Computed properties of SrAu2Sn2 (P21/m)

The starting structure is a guess, made by putting other elements into another crystal's structure, and relaxing or resizing it with learned potentials.

Method
We optimised the atoms and lattice with plane-wave r2SCAN in our DFT code, keeping the symmetry. For comparison we relaxed it with PBEsol (our DFT code) and the machine-learned potential PET-OMat-S.

Computing times, on virtual CPUs of a shared AMD EPYC server
Method | k-points | One run
r2SCAN (our DFT code) | 7×7×3 | 80 s on 1 CPU
r2SCAN (VASP) | 7×7×3 | not given
PBEsol (our DFT code) | 7×7×3 | 60 s on 1 CPU
r2SCAN+SOC (our DFT code) | 7×7×3 | 78 s on 4 CPUs
rMGGAC (VASP) | 7×7×3 | not given
MS1 (VASP) | 7×7×3 | not given
HSE06 (our DFT code) | 7×7×3 | 58 s on 8 CPUs
PET-OMat-S | n/a | under 1 s on 1 CPU
One run is the wall time to compute the 10-atom cell from scratch, at fixed geometry with those k-points, plus any analysis of its bands, orbitals and charges, which differs between methods.

The density of states is a broadened average over interpolated bands, and can be 20% or more from the value at the Fermi level itself.

Structure
The crystal is monoclinic (P21/m). Its primitive cell in extended XYZ format, in Å:
10
Lattice="4.7515 0 0.011 0 4.6701 0 -0.3424 0 11.3495" pbc="T T T"
Sr 1.043 3.503 2.731
Sr 3.366 1.168 8.63
Sn 1.071 3.503 9.928
Sn 3.338 1.168 1.432
Sn 3.374 3.503 5.704
Sn 1.035 1.168 5.656
Au 0.974 3.503 7.244
Au 3.435 1.168 4.116
Au 3.442 3.503 11.357
Au 0.967 1.168 0.003

Stability
At 0 K, PBEsol finds no imaginary vibration at the zone centre.

Properties
Formation energy (eV/atom): r2SCAN gives −0.589, PBEsol gives −0.595, PET-OMat-S gives −0.580
Volume per atom (Å³): r2SCAN gives 25.19, PBEsol gives 24.63, PET-OMat-S gives 26.04
Bulk modulus (GPa): PBEsol gives 71, PET-OMat-S gives 58
Density of states at E_F (states/eV per atom): r2SCAN gives 0.42, PBEsol gives 0.44
Highest phonon at Γ (cm⁻¹): PBEsol gives 172, PET-OMat-S gives 153

It has no band gap in r2SCAN. It has none in HSE06 either. With 9×9×4 k-points in place of 7×7×3, r2SCAN gives a density of states at E_F of 0.38 states/eV per atom.